Relaxed surfaces of Sr2F2CN2 (Cmce)

Miller indices refer to the conventional cell with roughly a = 12.7 Å, b = 5.9 Å, c = 5.9 Å. A slab's termination, or an adsorbate's site, needn't be the most stable one. Unless it was free, the lattice is the bulk crystal's, which may come from another functional.

A (311) slab (8 C, 16 F, 16 N and 16 Sr atoms), relaxed in r2SCAN+rVV10:
56
Lattice="8.1705 0 0 -2.0379 8.6963 0 0 0 25.8426" pbc="T T F"
F -0.001 7.943 7.819
N 6.129 4.033 7.877
F 4.09 7.883 7.882
Sr -0.088 5.49 8.428
Sr 4.168 5.47 8.428
C 6.126 3.033 8.581
N 0.814 3.015 8.677
C 2.045 3.003 8.66
N 3.276 2.98 8.663
Sr -0.013 0.332 8.791
Sr 4.093 0.28 8.786
F 2.024 6.425 9.233
N 6.124 2.039 9.324
F 6.15 6.622 9.373
N 2.034 0.876 10.56
F -0.038 5.123 10.824
F 4.113 5.147 10.791
Sr -0.009 2.674 11.194
Sr 4.083 2.656 11.184
C 2.039 0.027 11.449
N 4.885 0.016 11.391
C 6.116 0.047 11.419
N 7.345 0.077 11.45
Sr 2.038 6.12 11.745
Sr 6.12 6.121 11.795
F 2.061 3.701 12.183
F 6.098 3.656 12.199
N 0.008 7.875 12.343
N 4.074 6.759 13.499
F 0.022 2.282 13.643
F 4.059 2.237 13.659
Sr 6.132 8.514 14.048
Sr 2.044 8.515 14.098
N -1.225 5.861 14.392
C 0.004 5.891 14.423
C 4.081 5.911 14.394
N 1.235 5.923 14.452
Sr 6.129 3.264 14.649
Sr 2.037 3.282 14.659
F 6.158 0.815 15.019
F 2.007 0.791 15.052
N 4.086 5.063 15.283
N -0.004 3.9 16.519
F 6.103 8.012 16.47
F 2.059 8.21 16.61
Sr 6.133 5.606 17.051
Sr 2.028 5.659 17.057
C 4.075 2.935 17.183
N 5.306 2.924 17.165
N 2.844 2.958 17.18
C -0.006 2.905 17.262
Sr 6.208 0.448 17.415
Sr 1.952 0.468 17.415
N -0.009 1.906 17.966
F 4.083 6.692 18.024
F -0.008 6.752 17.961

A (310) slab (8 C, 16 F, 16 N and 16 Sr atoms), relaxed in r2SCAN+rVV10:
56
Lattice="5.7752 0 0 0 10.6412 0 0 0 28.1378" pbc="T T F"
N 4.998 7.008 7.825
Sr 5.634 9.414 8.06
F 1.296 0.666 8.243
F 4.299 0.746 8.167
C 0.001 6.155 8.257
Sr 5.762 2.683 8.648
N 0.777 5.311 8.721
N 3.825 4.246 9.535
Sr 2.95 6.695 9.487
F 1.481 8.792 9.706
F 4.293 9.002 9.935
C 2.893 3.575 9.953
Sr 2.835 0.305 10.12
N 1.967 2.887 10.395
N 4.906 1.911 11.054
Sr 0.032 4.597 11.295
C 0.002 1.185 11.531
F 4.345 6.585 11.522
F 1.497 6.536 11.569
Sr 0.036 8.523 11.845
N 0.88 0.465 12.003
N 3.773 10.235 12.744
Sr 2.911 2.192 12.911
F 4.349 4.229 13.24
C 2.907 9.523 13.248
F 1.48 4.169 13.271
Sr 2.911 6.21 13.55
N 2.038 8.81 13.754
N 4.926 7.857 14.384
Sr 0.023 10.457 14.588
F 1.462 1.797 14.897
F 4.368 1.857 14.867
C 0.02 7.144 14.89
Sr 0.023 3.834 15.226
N 0.886 6.432 15.394
N 3.768 5.561 16.135
Sr 2.924 8.144 16.293
C 2.89 4.84 16.607
F 1.457 10.082 16.616
F 4.385 10.131 16.568
Sr 2.92 1.429 16.842
N 2.018 4.115 17.084
N 4.854 3.138 17.743
Sr 5.723 5.721 18.018
C 0.005 2.451 18.184
F 1.405 7.665 18.203
F 4.368 7.875 18.432
N 0.938 1.779 18.603
Sr 0.062 9.972 18.651
N 3.665 0.715 19.417
Sr 2.874 3.343 19.49
F 4.183 5.36 19.895
C 2.889 10.512 19.881
F 1.412 5.28 19.971
Sr 2.746 7.253 20.078
N 2.111 9.659 20.313

A (100) slab (4 C, 8 F, 8 N and 8 Sr atoms), relaxed in r2SCAN+rVV10:
28
Lattice="5.7752 0 0 0 5.7796 0 0 0 27.7411" pbc="T T F"
C 2.888 0 8.072
N 3.754 0.877 8.096
N 2.021 4.903 8.096
Sr 0 0 9.339
Sr 2.888 2.89 9.366
F 1.398 1.457 10.657
F 4.378 4.323 10.657
F 4.347 1.495 10.893
F 1.428 4.284 10.893
Sr 2.888 0 12.139
Sr 0 2.89 12.245
N 2.027 2.011 13.794
C 2.888 2.89 13.791
N 3.749 3.769 13.794
N 4.914 0.879 13.948
N 0.861 4.9 13.948
C 0 0 13.95
Sr 2.888 0 15.496
Sr 0 2.89 15.602
F 1.46 1.394 16.848
F 4.316 4.385 16.848
F 4.285 1.433 17.084
F 1.49 4.347 17.084
Sr 0 0 18.375
Sr 2.888 2.89 18.402
N 0.867 2.013 19.645
N 4.908 3.767 19.645
C 0 2.89 19.669

A (311) slab (12 C, 24 F, 24 N and 24 Sr atoms), relaxed in r2SCAN+rVV10 with the first 28 atoms held:
84
Lattice="8.1705 0 0 -2.0379 8.6963 0 0 0 31.64" pbc="T T F"
N 4.081 6.745 13.497
F 0.019 2.266 13.629
F 4.057 2.233 13.663
Sr 2.041 8.506 14.102
Sr 6.126 8.506 14.102
N -1.234 5.88 14.369
C -0.003 5.878 14.371
N 1.228 5.876 14.372
C 4.082 5.878 14.371
Sr 2.038 3.25 14.64
Sr 6.123 3.25 14.64
F 2.013 0.794 15.112
F 6.145 0.827 15.079
N 4.083 5.011 15.244
N -0.008 3.867 16.396
F 2.063 8.084 16.528
F 6.101 8.051 16.561
Sr 2.038 5.627 17
Sr 6.123 5.627 17
C -0.006 2.999 17.269
N 2.848 3.001 17.268
C 4.079 2.999 17.269
N 5.31 2.998 17.271
Sr 2.035 0.372 17.538
Sr 6.12 0.372 17.538
F 0.019 6.644 17.977
F 4.057 6.611 18.011
N -0.005 2.132 18.143
F -0.002 7.939 7.813
N 6.128 4.027 7.874
F 4.089 7.88 7.88
Sr -0.09 5.487 8.422
Sr 4.168 5.467 8.424
C 6.126 3.029 8.579
N 0.814 3.013 8.673
C 2.045 3.001 8.656
N 3.275 2.978 8.661
Sr -0.013 0.33 8.788
Sr 4.09 0.274 8.784
F 2.022 6.42 9.224
N 6.124 2.036 9.323
F 6.149 6.622 9.366
N 2.033 0.869 10.551
F -0.041 5.124 10.821
F 4.115 5.145 10.788
Sr -0.011 2.669 11.189
Sr 4.087 2.651 11.177
N 4.884 0.01 11.39
C 6.116 0.043 11.425
C 2.035 0.036 11.454
N 7.344 0.075 11.463
Sr 2.036 6.114 11.737
Sr 6.121 6.134 11.79
F 2.065 3.684 12.174
F 6.097 3.655 12.204
N 0.002 7.898 12.361
N 4.074 0.979 19.279
F 6.149 5.222 19.436
F 2.011 5.193 19.466
Sr 6.125 2.743 19.85
Sr 2.04 2.763 19.903
C -0.002 0.138 20.215
C 4.079 0.145 20.186
N 6.94 0.106 20.177
N 1.23 0.172 20.25
Sr -0.012 6.226 20.463
Sr 4.087 6.209 20.451
F 4.117 3.753 20.819
F -0.039 3.733 20.852
N 2.043 8.008 21.089
F 6.097 2.256 22.274
N 6.123 6.842 22.317
F 2.054 2.457 22.416
Sr 4.089 8.548 22.852
Sr -0.014 8.604 22.856
N 0.801 5.9 22.979
C 2.031 5.877 22.984
N 3.262 5.865 22.967
C 6.121 5.848 23.061
Sr -0.092 3.411 23.216
Sr 4.166 3.391 23.218
F 4.078 0.939 23.827
F -0.013 0.998 23.76
N 6.118 4.85 23.766
